Relaxed structures: In0.4375Ga0.5625As0.9375Sb0.0625/Al0.75Ga0.25As0.1875Sb0.8125 on InP(001)

Each layer is strained to the substrate's lattice, and an alloy is one quasirandom cell.

A superlattice of the two layers (Al18As27Ga18In12Sb21), relaxed in r2SCAN:
96
Lattice="8.3226 0 0 0 8.3226 0 0 0 36.22" pbc="T T T"
Ga 4.134 4.219 0.749
In 0.028 4.211 0.775
In 4.169 8.282 0.836
In 8.321 8.268 0.826
As 6.134 4.257 2.198
As 2.192 4.263 2.257
As 2.079 8.209 2.394
As 6.249 8.221 2.39
Ga 6.206 6.183 3.739
In 2.107 2.113 3.766
In 6.217 2.132 3.75
Ga 2.12 6.195 3.788
As 8.3 6.122 5.088
As 4.188 6.225 5.194
As 4.167 2.073 5.34
As 8.319 2.184 5.283
Ga 4.178 4.174 6.61
Ga 8.3 4.21 6.636
Ga 4.184 8.288 6.618
In 8.295 8.261 6.644
As 2.099 4.237 7.935
As 6.216 4.16 8.02
As 2.205 8.233 8.043
As 6.112 0.009 8.131
Ga 2.216 6.194 9.385
Ga 6.117 6.207 9.397
In 2.108 2.114 9.493
Ga 6.191 2.125 9.495
Sb 0.007 6.24 10.755
As 8.212 2.087 10.903
As 4.166 6.126 10.879
As 4.251 2.198 11.023
Ga 4.189 4.216 12.448
In 4.176 8.274 12.398
In 8.301 0.028 12.494
In 8.29 4.14 12.507
As 2.189 4.245 13.905
As 6.129 4.262 13.986
As 2.105 8.243 13.988
As 6.211 8.224 14.024
In 2.129 2.107 15.419
Ga 2.102 6.221 15.386
In 6.196 2.08 15.455
Ga 6.219 6.246 15.452
As 0.02 6.24 16.786
As 4.138 6.26 16.835
As 0.015 2.079 16.948
As 4.147 2.07 17.046
Ga 4.161 4.216 18.247
Ga 8.321 4.199 18.206
Al 0.084 8.289 18.244
Al 4.075 8.28 18.309
As 2.061 8.296 19.733
Sb 2.068 4.186 19.772
Sb 6.252 4.19 19.806
Sb 6.259 8.289 19.797
Al 2.071 1.966 21.196
Al 2.067 6.357 21.244
Al 6.246 2.073 21.368
Al 6.25 6.246 21.433
Sb 0.061 2.064 22.893
Sb 4.095 2.063 22.875
Sb 0.066 6.261 22.938
Sb 4.089 6.257 22.914
Al 0.119 0.015 24.527
Al 4.045 0.01 24.51
Al 4.031 4.149 24.482
Ga 0.118 4.151 24.478
As 2.085 0.007 25.99
Sb 6.24 0 25.965
As 2.076 4.153 25.972
Sb 6.249 4.164 25.956
Al 2.077 6.235 27.346
Ga 2.079 2.088 27.371
Al 6.252 2.073 27.542
Al 6.253 6.254 27.559
Sb 0.065 2.051 29.045
Sb 4.105 2.063 29.025
Sb 4.097 6.259 29.038
Sb 0.072 6.272 29.061
Ga 0.042 4.152 30.572
Ga 4.128 4.153 30.563
Al 0.135 0.01 30.71
Al 4.033 0.008 30.662
Sb 6.222 0.026 32.142
Sb 6.242 4.143 32.097
As 2.109 0.022 32.195
Sb 2.091 4.148 32.17
Al 2.111 6.341 33.624
Al 2.111 1.99 33.694
Al 6.221 6.23 33.683
Al 6.222 2.1 33.76
Sb 0.022 6.264 35.171
Sb 0.025 2.055 35.276
Sb 4.147 6.196 35.269
Sb 4.145 2.143 35.371
